Relaxed point defects in ZnSnN2 (I-42d)

Each is one defect in a periodic cell, named by the atoms that it adds and removes. Nearby atoms may have rearranged, and its site needn't be the most stable one. Unless it was free, the lattice is the bulk crystal's, which may come from another functional.

One N vacancy (N31Sn16Zn16, charge -1), loosely relaxed in r2SCAN:
63
Lattice="-9.4904 0 0 0 -9.4904 0 -4.7452 -4.7452 9.5746" pbc="T T T"
Zn -4.765 -9.486 0.005
Sn -7.088 -2.368 0.018
Sn -7.294 -7.208 0.079
N -3.56 -8.301 1.192
N -5.936 -5.965 1.161
N -1.155 -5.927 1.189
N -8.313 -3.559 1.191
N -3.589 -3.555 1.188
N -5.905 -1.181 1.224
N -1.148 -1.18 1.179
Sn -7.201 -9.42 2.335
Sn -2.369 -9.492 2.383
Zn -4.76 -7.12 2.382
Sn -7.097 -4.753 2.366
Sn -2.383 -4.727 2.384
Zn -9.465 -2.374 2.396
Zn -4.755 -2.364 2.408
Zn -9.595 -6.98 2.521
N -8.284 -10.733 3.601
N -3.537 -10.697 3.585
N -10.641 -8.302 3.572
N -5.925 -8.295 3.582
N -3.546 -5.95 3.579
N -8.289 -5.936 3.597
N -5.928 -3.56 3.592
N -10.674 -3.538 3.579
Zn -11.853 -11.86 4.79
Sn -9.452 -9.519 4.782
Sn -4.744 -9.489 4.768
Zn -11.856 -7.11 4.779
Zn -7.09 -7.132 4.781
Sn -4.733 -4.752 4.787
Sn -9.483 -4.714 4.797
Zn -7.104 -2.383 4.794
N -10.685 -10.67 5.981
N -5.942 -10.678 5.974
N -8.279 -8.3 5.979
N -3.516 -8.297 5.959
N -10.684 -5.925 5.973
N -5.938 -5.931 5.992
N -8.298 -3.551 6.013
N -3.532 -3.563 5.981
Sn -9.523 -11.858 7.218
Sn -4.713 -11.834 7.174
Zn -11.844 -9.478 7.172
Zn -7.111 -9.494 7.168
Sn -9.48 -7.112 7.172
Sn -4.728 -7.143 7.159
Zn -11.843 -4.729 7.184
Zn -7.12 -4.744 7.17
N -13.034 -10.613 8.344
N -10.706 -13.05 8.413
N -5.919 -13.046 8.366
N -8.297 -10.649 8.376
N -10.664 -8.308 8.373
N -5.928 -8.318 8.372
N -13.031 -5.928 8.37
N -8.301 -5.906 8.378
Zn -4.851 -4.855 9.413
Sn -7.116 -11.855 9.567
Zn -14.214 -9.482 9.551
Zn -9.515 -9.512 9.566
Sn -7.13 -7.129 9.562

One Zn vacancy (N32Sn16Zn15, charge -1, atomic moments summing to 0.7 μB), loosely relaxed in r2SCAN:
63
Lattice="-9.4904 0 0 0 -9.4904 0 -4.7452 -4.7452 9.5746" pbc="T T T"
N -3.574 -8.298 1.191
N -5.906 -5.937 1.184
N -1.178 -5.924 1.194
N -8.312 -3.563 1.192
N -3.586 -3.555 1.182
N -5.919 -1.193 1.191
N -8.252 -8.177 1.316
N -1.249 -1.316 1.325
Sn -7.121 -9.498 2.383
Sn -2.374 -9.483 2.388
Zn -9.505 -7.101 2.401
Zn -4.745 -7.123 2.388
Sn -7.109 -4.747 2.379
Sn -2.382 -4.743 2.381
Zn -9.478 -2.39 2.4
Zn -4.743 -2.368 2.386
N -8.299 -10.699 3.593
N -3.566 -10.692 3.591
N -10.684 -8.282 3.593
N -5.93 -8.289 3.586
N -8.291 -5.935 3.593
N -3.56 -5.945 3.588
N -10.689 -3.555 3.592
N -5.929 -3.546 3.584
Zn -2.377 -11.859 4.782
Sn -9.491 -9.49 4.78
Sn -4.748 -9.49 4.789
Zn -7.112 -7.122 4.782
Zn -2.381 -7.122 4.795
Sn -9.49 -4.746 4.783
Sn -4.745 -4.746 4.794
Zn -7.111 -2.374 4.791
N -10.692 -10.674 5.977
N -5.946 -10.675 5.973
N -8.29 -8.306 5.979
N -3.552 -8.311 5.975
N -10.681 -5.933 5.966
N -5.951 -5.939 5.974
N -8.3 -3.556 5.968
N -3.539 -3.552 5.975
Sn -9.477 -11.853 7.178
Sn -4.77 -11.895 7.196
Zn -11.867 -9.483 7.177
Zn -7.112 -9.497 7.176
Sn -9.508 -7.129 7.179
Sn -4.718 -7.085 7.198
Zn -11.867 -4.748 7.178
Zn -7.112 -4.742 7.179
N -6.012 -13.033 8.301
N -12.973 -5.941 8.301
N -10.665 -13.061 8.367
N -13.056 -10.662 8.361
N -8.311 -10.645 8.384
N -10.668 -8.338 8.388
N -5.926 -8.317 8.364
N -8.318 -5.92 8.364
Sn -11.878 -11.877 9.546
Sn -7.092 -11.884 9.549
Sn -11.89 -7.094 9.544
Sn -7.105 -7.104 9.546
Zn -9.488 -9.492 9.564
Zn -4.744 -9.49 9.566
Zn -9.49 -4.746 9.571

One Sn vacancy (N32Sn15Zn16, charge -2, atomic moments summing to 1.5 μB), loosely relaxed in r2SCAN:
63
Lattice="-9.4904 0 0 0 -9.4904 0 -4.7452 -4.7452 9.5746" pbc="T T T"
Zn -0.01 -9.494 0.018
Sn -7.105 -7.127 -0.001
Sn -2.385 -7.14 0.017
Sn -2.393 -2.356 0.006
N -8.325 -8.29 1.19
N -3.578 -8.343 1.186
N -5.909 -5.934 1.197
N -1.173 -5.91 1.159
N -8.313 -3.559 1.175
N -3.586 -3.558 1.198
N -5.938 -1.161 1.199
N -1.184 -1.191 1.203
Sn -7.186 -9.487 2.44
Zn -4.733 -7.152 2.379
Zn -9.51 -7.14 2.429
Sn -2.388 -4.776 2.384
Sn -7.108 -4.731 2.386
Zn -9.51 -2.363 2.409
Zn -4.749 -2.343 2.383
Sn -2.284 -9.437 2.478
N -8.226 -10.865 3.51
N -3.56 -10.687 3.575
N -5.937 -8.291 3.583
N -10.696 -8.172 3.556
N -3.587 -5.95 3.589
N -8.289 -5.924 3.58
N -10.698 -3.571 3.576
N -5.924 -3.532 3.584
Zn -11.84 -11.839 4.76
Zn -7.133 -11.844 4.802
Sn -4.739 -9.49 4.778
Zn -11.827 -7.172 4.763
Zn -7.155 -7.144 4.77
Sn -9.498 -4.753 4.782
Sn -4.75 -4.743 4.777
N -5.924 -10.687 5.992
N -3.572 -8.289 5.995
N -10.702 -5.93 5.985
N -5.964 -5.912 5.979
N -8.295 -3.568 5.988
N -3.542 -3.569 5.98
N -10.852 -10.756 6.066
N -8.117 -8.243 6.078
Sn -9.493 -11.817 7.137
Sn -9.498 -7.178 7.118
Sn -4.734 -11.875 7.187
Zn -11.859 -9.477 7.157
Zn -7.112 -9.508 7.182
Sn -4.766 -7.102 7.178
Zn -7.148 -4.754 7.192
Zn -11.846 -4.74 7.181
N -10.662 -13.058 8.37
N -5.937 -13.073 8.377
N -13.053 -10.662 8.389
N -8.297 -10.669 8.38
N -10.685 -8.322 8.377
N -5.925 -8.303 8.399
N -13.058 -5.903 8.371
N -8.345 -5.937 8.366
Zn -9.487 -9.492 9.564
Zn -4.745 -9.483 9.569
Sn -11.858 -7.099 9.564
Zn -9.497 -4.747 9.572

One Sn vacancy (N32Sn15Zn16, charge -3, atomic moments summing to 0.7 μB), loosely relaxed in r2SCAN:
63
Lattice="-9.4904 0 0 0 -9.4904 0 -4.7452 -4.7452 9.5746" pbc="T T T"
Zn -9.492 -9.496 0.023
Sn -7.104 -7.137 0.005
Sn -2.384 -7.143 0.009
Sn -7.108 -2.351 0.013
Sn -2.392 -2.354 0.004
N -8.312 -8.301 1.196
N -3.567 -8.344 1.187
N -5.907 -5.936 1.198
N -1.178 -5.915 1.158
N -8.316 -3.584 1.152
N -3.585 -3.557 1.197
N -1.181 -1.197 1.199
N -5.919 -1.148 1.185
Zn -4.736 -7.162 2.379
Zn -9.5 -7.144 2.423
Sn -2.389 -4.778 2.383
Sn -7.105 -4.713 2.383
Zn -9.482 -2.354 2.42
Zn -4.757 -2.334 2.382
Sn -7.23 -9.554 2.48
Sn -2.269 -9.443 2.479
N -10.703 -8.155 3.546
N -8.297 -10.822 3.552
N -3.554 -10.686 3.576
N -5.943 -8.3 3.568
N -3.582 -5.959 3.588
N -8.283 -5.919 3.576
N -10.702 -3.574 3.573
N -5.913 -3.535 3.589
Zn -11.82 -11.822 4.771
Zn -7.172 -11.811 4.771
Sn -4.752 -9.492 4.769
Zn -11.822 -7.173 4.772
Zn -7.165 -7.165 4.769
Sn -9.492 -4.745 4.778
Sn -4.747 -4.745 4.769
N -5.925 -10.692 5.99
N -3.579 -8.294 5.994
N -10.693 -5.926 5.986
N -5.96 -5.917 5.974
N -8.294 -3.564 5.99
N -3.535 -3.575 5.978
N -10.859 -10.735 6.075
N -8.126 -8.237 6.084
Sn -9.501 -11.799 7.12
Sn -9.485 -7.178 7.122
Sn -4.733 -11.878 7.179
Zn -11.866 -9.48 7.169
Zn -7.119 -9.501 7.168
Sn -4.766 -7.104 7.181
Zn -7.146 -4.752 7.183
Zn -11.835 -4.74 7.185
N -10.652 -13.053 8.368
N -5.931 -13.078 8.375
N -13.066 -10.681 8.397
N -8.296 -10.667 8.378
N -10.686 -8.313 8.38
N -5.921 -8.304 8.403
N -13.051 -5.908 8.372
N -8.332 -5.924 8.367
Zn -9.49 -9.49 9.562
Zn -4.747 -9.494 9.564
Zn -9.49 -4.745 9.569

One Sn vacancy (N32Sn15Zn16, charge -1, atomic moments summing to 2.1 μB), loosely relaxed in r2SCAN:
63
Lattice="-9.4904 0 0 0 -9.4904 0 -4.7452 -4.7452 9.5746" pbc="T T T"
Zn -9.489 -4.746 0.004
Zn -0.002 -0.003 0.007
N -8.32 -8.296 1.189
N -3.565 -8.326 1.201
N -5.908 -5.935 1.197
N -1.18 -5.931 1.185
N -8.314 -3.563 1.186
N -3.583 -3.557 1.196
N -5.927 -1.166 1.205
N -1.173 -1.2 1.194
Sn -7.159 -9.481 2.429
Sn -2.348 -9.512 2.417
Zn -9.463 -7.11 2.391
Zn -4.742 -7.139 2.386
Sn -2.39 -4.76 2.387
Sn -7.104 -4.736 2.39
Zn -9.508 -2.378 2.404
Zn -4.752 -2.36 2.388
N -8.223 -10.859 3.495
N -10.787 -8.097 3.469
N -3.565 -10.695 3.592
N -5.931 -8.287 3.588
N -3.575 -5.953 3.591
N -8.291 -5.929 3.585
N -10.694 -3.567 3.58
N -5.92 -3.542 3.592
Zn -11.834 -11.847 4.773
Zn -7.129 -11.849 4.804
Sn -4.749 -9.491 4.792
Zn -11.865 -7.13 4.814
Zn -7.151 -7.146 4.777
Sn -9.492 -4.747 4.788
Sn -4.747 -4.749 4.792
N -5.929 -10.69 5.994
N -3.567 -8.294 5.997
N -10.693 -5.931 5.989
N -5.963 -5.923 5.984
N -8.293 -3.564 5.991
N -3.534 -3.572 5.983
N -10.846 -10.735 6.053
N -8.139 -8.247 6.065
Sn -9.497 -11.808 7.129
Sn -9.493 -7.174 7.135
Sn -4.73 -11.875 7.185
Zn -11.858 -9.479 7.168
Zn -7.12 -9.505 7.173
Sn -4.764 -7.108 7.188
Zn -7.142 -4.753 7.189
Zn -11.841 -4.74 7.188
N -10.651 -13.056 8.373
N -5.933 -13.074 8.376
N -13.057 -10.662 8.393
N -8.3 -10.665 8.378
N -10.685 -8.321 8.383
N -5.921 -8.318 8.4
N -13.052 -5.908 8.375
N -8.338 -5.928 8.373
Sn -11.847 -11.868 9.567
Sn -7.127 -11.878 9.571
Zn -9.489 -9.492 9.564
Sn -11.857 -7.104 9.573
Sn -7.137 -7.114 9.565
Zn -9.495 -4.745 9.572

One interstitial N atom (N33Sn16Zn16, charge +1, atomic moments summing to 1.5 μB), loosely relaxed in r2SCAN:
65
Lattice="-9.4904 0 0 0 -9.4904 0 -4.7452 -4.7452 9.5746" pbc="T T T"
Zn -0.03 -9.49 0.015
Sn -2.415 -2.36 0.002
N -8.348 -8.302 1.197
N -3.637 -8.305 1.197
N -5.886 -5.978 1.178
N -1.26 -5.994 1.192
N -9.148 -3.573 1.198
N -3.607 -3.557 1.196
N -7.859 -3.544 1.199
N -5.884 -1.142 1.219
N -1.258 -1.128 1.199
Sn -7.152 -9.494 2.394
Sn -2.446 -9.452 2.413
Zn -4.752 -7.154 2.414
Zn -9.529 -7.122 2.374
Sn -2.415 -4.76 2.386
Zn -4.753 -2.376 2.408
Sn -6.947 -4.889 2.528
Zn -9.764 -2.204 2.575
N -8.344 -10.706 3.589
N -3.597 -10.686 3.609
N -10.71 -8.276 3.588
N -5.97 -8.293 3.595
N -3.581 -5.964 3.602
N -8.34 -5.95 3.584
N -10.783 -3.552 3.645
N -5.897 -3.547 3.646
Zn -2.44 -11.843 4.826
Sn -9.533 -9.483 4.781
Sn -4.785 -9.49 4.801
Zn -7.128 -7.129 4.798
Zn -2.39 -7.124 4.8
Sn -4.714 -4.76 4.84
Sn -9.525 -4.733 4.779
Zn -7.146 -2.385 4.79
N -8.298 -8.32 5.945
N -10.73 -10.665 5.982
N -5.981 -10.691 5.983
N -3.57 -8.308 5.995
N -10.712 -5.931 5.978
N -5.968 -5.932 5.989
N -8.319 -3.563 5.978
N -3.552 -3.556 6.028
Zn -7.179 -9.521 7.14
Sn -9.458 -7.11 7.124
Sn -9.532 -11.866 7.163
Sn -4.786 -11.877 7.185
Zn -11.888 -9.484 7.18
Sn -4.778 -7.131 7.185
Zn -11.867 -4.738 7.173
Zn -7.138 -4.744 7.167
N -10.636 -8.32 8.326
N -6.035 -8.309 8.319
N -10.709 -13.061 8.378
N -5.961 -13.083 8.382
N -8.344 -10.673 8.36
N -13.093 -10.649 8.38
N -13.085 -5.916 8.383
N -8.333 -5.902 8.366
Zn -5.026 -9.663 9.383
Sn -11.686 -6.972 9.436
Zn -9.492 -14.205 9.555
Sn -11.898 -11.862 9.572
Sn -7.191 -11.908 9.553
Zn -9.491 -9.492 9.558

One interstitial N atom (N33Sn16Zn16, charge +3), loosely relaxed in r2SCAN:
65
Lattice="-9.4904 0 0 0 -9.4904 0 -4.7452 -4.7452 9.5746" pbc="T T T"
Zn -0.038 -9.475 0.018
Sn -2.429 -2.35 0.009
N -5.904 -5.963 1.145
N -8.349 -8.305 1.195
N -3.627 -8.309 1.193
N -1.238 -5.978 1.181
N -9.214 -3.565 1.211
N -8.059 -3.552 1.194
N -3.602 -3.56 1.199
N -5.905 -1.168 1.25
N -1.236 -1.147 1.208
Sn -7.166 -9.476 2.41
Sn -2.443 -9.445 2.422
Zn -4.736 -7.171 2.412
Zn -9.538 -7.144 2.364
Sn -2.424 -4.772 2.384
Zn -4.741 -2.387 2.414
Sn -6.869 -5.025 2.637
Zn -9.833 -2.105 2.698
N -8.342 -10.692 3.608
N -3.593 -10.688 3.601
N -10.707 -8.271 3.592
N -5.961 -8.289 3.591
N -8.357 -5.986 3.599
N -3.588 -5.968 3.592
N -10.75 -3.571 3.617
N -5.911 -3.552 3.637
Zn -2.426 -11.821 4.821
Sn -9.53 -9.459 4.805
Sn -4.78 -9.494 4.801
Zn -7.111 -7.151 4.824
Zn -2.39 -7.125 4.799
Sn -4.69 -4.761 4.848
Sn -9.513 -4.737 4.793
Zn -7.153 -2.384 4.801
N -10.722 -10.662 5.986
N -5.979 -10.691 5.98
N -8.277 -8.322 5.971
N -3.569 -8.305 5.987
N -10.708 -5.936 5.979
N -5.963 -5.927 5.987
N -8.316 -3.562 5.984
N -3.527 -3.545 6.002
Zn -7.169 -9.535 7.146
Sn -9.442 -7.103 7.122
Zn -11.847 -4.711 7.138
Sn -9.524 -11.861 7.17
Sn -4.784 -11.895 7.157
Zn -11.899 -9.485 7.162
Sn -4.768 -7.127 7.171
Zn -7.133 -4.741 7.168
N -10.651 -8.321 8.335
N -10.703 -13.067 8.38
N -5.955 -13.084 8.375
N -13.09 -10.661 8.359
N -8.337 -10.665 8.368
N -6.002 -8.289 8.355
N -13.097 -5.88 8.366
N -8.335 -5.899 8.375
Zn -5.085 -9.757 9.275
Sn -11.612 -6.848 9.329
Sn -7.187 -11.913 9.543
Zn -9.482 -14.194 9.552
Sn -11.914 -11.882 9.553
Zn -9.48 -9.48 9.555

One interstitial N atom (N33Sn16Zn16, charge -1), loosely relaxed in r2SCAN:
65
Lattice="-9.4904 0 0 0 -9.4904 0 -4.7452 -4.7452 9.5746" pbc="T T T"
Sn -7.085 -7.141 0.009
Sn -2.396 -7.101 0.009
Zn -9.485 -4.751 0.016
Sn -7.122 -2.33 0.008
N -8.123 -8.844 0.6
N -3.585 -8.302 1.194
N -5.847 -5.904 1.177
N -1.221 -5.896 1.209
N -8.311 -3.558 1.195
N -3.588 -3.559 1.196
N -5.848 -1.214 1.214
N -1.22 -1.228 1.185
N -8.097 -7.757 1.8
Sn -7.081 -9.472 2.383
Sn -2.397 -9.508 2.377
Zn -4.749 -7.115 2.414
Sn -7.12 -4.787 2.381
Sn -2.405 -4.716 2.416
Zn -9.481 -2.367 2.376
Zn -4.746 -2.397 2.402
Zn -9.652 -6.969 2.559
N -8.298 -10.679 3.563
N -3.543 -10.73 3.589
N -10.757 -8.302 3.617
N -5.856 -8.313 3.632
N -3.562 -5.935 3.618
N -5.936 -3.56 3.586
N -10.691 -3.513 3.591
N -8.312 -5.856 3.686
Zn -7.116 -7.132 4.742
Zn -11.864 -11.859 4.814
Sn -9.49 -9.479 4.75
Sn -4.71 -9.533 4.796
Zn -2.401 -7.114 4.818
Sn -9.51 -4.678 4.825
Sn -4.761 -4.741 4.809
Zn -7.104 -2.364 4.761
N -10.682 -10.658 5.976
N -5.932 -10.695 5.991
N -3.521 -8.355 5.992
N -8.292 -8.308 5.962
N -10.703 -5.913 5.983
N -5.959 -5.948 5.981
N -3.551 -3.559 6.009
N -8.275 -3.509 5.978
Sn -4.762 -7.183 7.135
Zn -7.154 -4.754 7.142
Sn -4.747 -11.875 7.221
Sn -9.459 -11.817 7.174
Zn -11.848 -9.5 7.21
Zn -7.113 -9.497 7.154
Sn -9.507 -7.127 7.154
Zn -11.864 -4.737 7.22
N -6.02 -13.056 8.34
N -10.605 -13.046 8.339
N -13.06 -6.004 8.281
N -8.312 -5.933 8.349
N -13.046 -10.673 8.408
N -8.29 -10.62 8.377
N -10.679 -8.302 8.385
N -5.94 -8.346 8.375
Zn -4.915 -4.893 9.409
Zn -9.488 -9.465 9.567
Sn -7.15 -7.15 9.552
Zn -9.49 -4.753 9.554

One interstitial N atom (N33Sn16Zn16, charge -3), loosely relaxed in r2SCAN:
65
Lattice="-9.4904 0 0 0 -9.4904 0 -4.7452 -4.7452 9.5746" pbc="T T T"
Sn -7.127 -7.109 0.001
Zn -0.072 -4.727 0.032
Sn -2.298 -2.458 0.094
N -1.234 -0.91 1.139
N -8.293 -8.306 1.197
N -3.694 -8.306 1.197
N -5.901 -5.992 1.201
N -8.038 -3.554 1.201
N -3.811 -3.56 1.189
N -1.05 -3.565 1.193
N -5.895 -1.13 1.197
N -1.232 -6.216 1.251
Sn -2.297 -4.664 2.294
Zn -9.552 -2.404 2.35
Sn -7.126 -9.503 2.393
Sn -2.416 -9.408 2.395
Zn -9.478 -7.164 2.42
Zn -4.732 -7.094 2.423
Sn -7.022 -4.751 2.415
Zn -4.766 -2.351 2.405
N -8.332 -10.72 3.573
N -3.562 -10.665 3.609
N -10.697 -8.279 3.644
N -5.947 -8.291 3.597
N -8.286 -5.934 3.592
N -3.519 -5.911 3.569
N -5.907 -3.526 3.654
N -10.752 -3.555 3.846
Sn -9.525 -9.518 4.771
Sn -4.752 -9.474 4.795
Zn -11.848 -7.068 4.788
Zn -7.109 -7.109 4.785
Sn -9.492 -4.758 4.818
Sn -4.677 -4.717 4.782
Zn -7.142 -2.399 4.784
Zn -11.897 -11.834 4.858
N -5.957 -10.698 5.939
N -8.301 -8.324 5.917
N -5.917 -5.901 5.931
N -10.699 -10.653 6.031
N -3.522 -8.289 5.954
N -10.663 -5.96 6.034
N -8.267 -3.582 6.016
N -3.555 -3.542 6.056
Zn -7.156 -9.525 7.112
Sn -4.745 -7.105 7.147
Sn -9.498 -11.884 7.17
Sn -4.781 -11.837 7.195
Zn -11.888 -9.466 7.188
Sn -9.425 -7.146 7.183
Zn -11.854 -4.758 7.185
Zn -7.101 -4.801 7.179
N -6.019 -8.297 8.116
N -5.946 -13.08 8.324
N -10.651 -8.339 8.315
N -10.689 -13.065 8.374
N -8.31 -10.696 8.361
N -13.084 -10.635 8.4
N -8.266 -5.955 8.398
N -13.031 -5.932 8.378
Zn -4.733 -14.196 9.547
Zn -9.476 -4.772 9.546
Sn -7.161 -11.954 9.571
Zn -9.52 -9.52 9.56
Sn -11.765 -7.115 9.554

One interstitial N atom (N33Sn16Zn16, charge +2, atomic moments summing to 0.8 μB), relaxed in r2SCAN:
65
Lattice="-9.4904 0 0 0 -9.4904 0 -4.7452 -4.7452 9.5746" pbc="T T T"
Zn -0.033 -9.48 0.018
Sn -2.416 -2.353 0.004
N -8.349 -8.303 1.198
N -3.631 -8.307 1.194
N -5.897 -5.966 1.156
N -1.243 -5.982 1.183
N -9.163 -3.572 1.201
N -7.962 -3.555 1.206
N -3.597 -3.559 1.196
N -5.895 -1.158 1.238
N -1.242 -1.14 1.209
Sn -7.159 -9.484 2.402
Sn -2.445 -9.443 2.416
Zn -4.747 -7.157 2.408
Zn -9.531 -7.131 2.372
Sn -2.415 -4.767 2.387
Zn -4.738 -2.379 2.41
Sn -6.917 -4.949 2.578
Zn -9.815 -2.151 2.651
N -8.348 -10.701 3.596
N -3.589 -10.682 3.605
N -10.707 -8.272 3.591
N -5.965 -8.292 3.591
N -8.351 -5.967 3.593
N -3.584 -5.963 3.595
N -10.765 -3.562 3.637
N -5.9 -3.545 3.638
Zn -2.431 -11.83 4.826
Sn -9.53 -9.468 4.798
Sn -4.781 -9.491 4.799
Zn -7.121 -7.137 4.807
Zn -2.392 -7.123 4.799
Sn -4.701 -4.756 4.842
Sn -9.518 -4.74 4.794
Zn -7.148 -2.385 4.793
N -10.726 -10.661 5.988
N -5.978 -10.692 5.978
N -8.285 -8.32 5.956
N -3.573 -8.304 5.991
N -10.712 -5.936 5.982
N -5.965 -5.928 5.985
N -8.315 -3.562 5.981
N -3.536 -3.55 6.013
Zn -7.174 -9.529 7.138
Sn -9.45 -7.111 7.123
Sn -9.528 -11.865 7.166
Sn -4.784 -11.89 7.166
Zn -11.897 -9.482 7.171
Sn -4.772 -7.123 7.177
Zn -11.86 -4.728 7.16
Zn -7.136 -4.745 7.168
N -10.644 -8.323 8.334
N -6.019 -8.301 8.331
N -10.707 -13.063 8.379
N -5.957 -13.084 8.377
N -13.096 -10.654 8.371
N -8.337 -10.673 8.363
N -13.095 -5.896 8.378
N -8.333 -5.904 8.371
Zn -5.073 -9.717 9.311
Sn -11.663 -6.919 9.393
Sn -7.189 -11.915 9.55
Zn -9.491 -14.206 9.556
Sn -11.907 -11.873 9.563
Zn -9.481 -9.488 9.555

One interstitial Sn atom (N32Sn17Zn16, charge +4), loosely relaxed in r2SCAN:
65
Lattice="-9.4904 0 0 0 -9.4904 0 -4.7452 -4.7452 9.5746" pbc="T T T"
Sn -2.444 -7.143 0.036
Zn -4.766 -4.73 0.043
Sn -7.067 -2.309 0.045
Zn -9.504 -9.474 0.118
Zn -4.762 -9.474 0.059
Sn -7.092 -7.142 0.085
Sn -2.44 -2.318 0.08
Sn -9.499 -4.723 0.303
N -5.926 -5.902 1.233
N -3.602 -3.562 1.228
N -1.167 -1.199 1.248
N -8.363 -8.255 1.256
N -3.598 -8.299 1.254
N -1.254 -5.952 1.319
N -8.255 -3.503 1.332
N -5.921 -1.15 1.27
Sn -7.171 -9.473 2.429
Sn -2.357 -9.471 2.415
Zn -4.765 -7.109 2.413
Zn -4.755 -2.354 2.416
Zn -9.484 -7.137 2.525
Sn -7.047 -4.759 2.52
Sn -2.469 -4.703 2.51
Zn -9.536 -2.313 2.519
N -3.527 -10.707 3.591
N -5.992 -8.238 3.596
N -3.604 -5.974 3.649
N -8.312 -5.924 3.644
N -10.7 -3.537 3.637
N -8.315 -10.672 3.656
N -10.717 -8.269 3.651
N -5.921 -3.481 3.653
Sn -4.755 -9.473 4.623
Zn -7.17 -11.869 4.816
Zn -11.871 -11.844 4.83
Sn -9.523 -9.473 4.817
Zn -11.865 -7.09 4.825
Zn -7.138 -7.106 4.838
Sn -9.512 -4.734 4.832
Sn -4.76 -4.728 4.803
N -10.718 -10.663 6.023
N -5.882 -10.672 6.043
N -8.313 -8.282 6.013
N -10.711 -5.933 6.022
N -6.011 -5.853 6.016
N -3.507 -3.601 6.013
N -8.316 -3.534 6.025
N -3.66 -8.296 6.074
Zn -7.371 -9.595 7.105
Sn -4.787 -12.1 7.218
Sn -9.529 -11.863 7.213
Zn -4.842 -9.456 7.233
Zn -11.722 -9.42 7.172
Sn -9.503 -7.097 7.216
Sn -4.715 -6.825 7.227
Zn -11.797 -4.728 7.223
Zn -7.211 -4.726 7.227
N -10.687 -13.043 8.433
N -8.34 -10.66 8.429
N -10.688 -8.298 8.432
N -8.336 -5.906 8.425
N -5.992 -13.125 8.475
N -13.165 -10.672 8.471
N -5.815 -8.231 8.504
N -13.001 -5.807 8.483

One interstitial Sn atom (N32Sn17Zn16, charge +2), loosely relaxed in r2SCAN:
65
Lattice="-9.4904 0 0 0 -9.4904 0 -4.7452 -4.7452 9.5746" pbc="T T T"
Zn -9.385 -9.477 0.025
Sn -7.095 -7.144 0.02
Sn -7.136 -2.346 0.017
Zn -4.84 -0.014 0.014
Sn -2.438 -7.479 0.072
Zn -5.024 -4.786 0.069
Zn -9.214 -4.721 0.092
Sn -2.294 -1.986 0.082
N -1.367 -5.842 0.931
N -3.419 -3.59 0.982
N -8.301 -8.289 1.235
N -5.922 -1.204 1.227
N -3.668 -8.451 1.335
N -5.967 -5.974 1.295
N -8.253 -3.516 1.299
N -1.071 -1.025 1.356
Sn -7.109 -9.499 2.429
Zn -9.436 -7.156 2.427
Zn -4.761 -7.127 2.447
Sn -2.377 -4.741 2.426
Zn -9.467 -2.369 2.449
Zn -4.752 -2.369 2.374
Sn -2.384 -9.485 2.536
Sn -7.106 -4.738 2.465
N -3.536 -10.79 3.605
N -8.304 -10.666 3.644
N -5.924 -8.318 3.638
N -10.72 -8.184 3.602
N -8.338 -5.937 3.579
N -3.561 -5.938 3.596
N -10.673 -3.555 3.595
N -5.877 -3.536 3.581
Sn -9.588 -9.475 4.741
Zn -7.096 -7.065 4.727
Zn -7.127 -2.428 4.733
Sn -4.666 -9.511 4.762
Zn -11.875 -7.069 4.837
Sn -9.508 -4.772 4.803
Sn -4.724 -4.72 4.804
Zn -11.862 -2.422 4.826
N -8.393 -8.206 5.845
N -5.854 -10.774 5.892
N -10.713 -10.673 5.989
N -3.533 -8.313 5.999
N -10.687 -5.933 6.025
N -5.937 -5.938 5.961
N -8.291 -3.557 5.956
N -3.54 -3.565 6.023
Zn -7.155 -9.513 6.386
Zn -7.115 -4.746 7.096
Sn -9.557 -11.936 7.153
Sn -4.731 -11.887 7.23
Zn -11.864 -9.492 7.187
Sn -9.488 -7.111 7.22
Sn -4.685 -7.054 7.171
Zn -11.86 -4.749 7.186
N -5.905 -13.164 8.368
N -10.721 -13.103 8.383
N -13.026 -10.669 8.398
N -10.698 -8.313 8.394
N -13.002 -5.875 8.382
N -8.321 -5.824 8.36
N -8.559 -11.009 8.675
N -5.64 -7.971 8.727
Sn -7.141 -9.453 8.855

One interstitial Sn atom (N32Sn17Zn16, charge +3, atomic moments summing to 0.8 μB), loosely relaxed in r2SCAN:
65
Lattice="-9.4904 0 0 0 -9.4904 0 -4.7452 -4.7452 9.5746" pbc="T T T"
Zn -9.385 -9.481 0.022
Sn -7.095 -7.143 0.024
Sn -7.138 -2.349 0.02
Zn -4.84 -0.011 0.018
Sn -2.423 -7.491 0.076
Zn -5.041 -4.773 0.083
Zn -9.207 -4.732 0.095
Sn -2.311 -1.984 0.078
N -1.364 -5.845 0.931
N -3.41 -3.605 0.962
N -8.299 -8.296 1.23
N -5.924 -1.201 1.223
N -3.664 -8.446 1.336
N -5.967 -5.974 1.299
N -8.267 -3.515 1.294
N -1.073 -1.037 1.343
Sn -7.109 -9.498 2.432
Zn -9.424 -7.171 2.434
Sn -2.373 -4.741 2.431
Zn -4.768 -2.359 2.382
Sn -2.375 -9.491 2.537
Zn -4.763 -7.127 2.454
Sn -7.114 -4.739 2.465
Zn -9.467 -2.363 2.456
N -3.531 -10.795 3.601
N -5.924 -8.322 3.648
N -10.711 -8.192 3.606
N -8.341 -5.941 3.583
N -3.559 -5.937 3.593
N -10.674 -3.55 3.593
N -5.884 -3.535 3.578
N -8.303 -10.662 3.653
Zn -7.097 -7.06 4.731
Zn -7.123 -2.427 4.738
Sn -9.584 -9.474 4.758
Sn -4.653 -9.516 4.76
Zn -11.873 -7.068 4.831
Sn -9.51 -4.768 4.801
Sn -4.723 -4.717 4.799
Zn -11.86 -2.425 4.83
N -5.848 -10.766 5.909
N -8.393 -8.202 5.884
N -10.716 -10.671 5.992
N -3.524 -8.315 5.993
N -10.697 -5.924 6.02
N -5.938 -5.933 5.955
N -8.291 -3.554 5.956
N -3.54 -3.566 6.025
Zn -7.124 -9.483 6.345
Sn -9.553 -11.929 7.145
Sn -4.684 -7.058 7.148
Zn -7.115 -4.745 7.091
Sn -4.724 -11.891 7.235
Zn -11.864 -9.492 7.19
Sn -9.508 -7.091 7.227
Zn -11.864 -4.748 7.194
N -5.904 -13.168 8.365
N -10.709 -13.091 8.384
N -13.023 -10.671 8.401
N -10.699 -8.311 8.395
N -13.019 -5.893 8.381
N -8.326 -5.815 8.357
N -8.534 -10.985 8.663
N -5.694 -8.003 8.676
Sn -7.138 -9.476 8.882
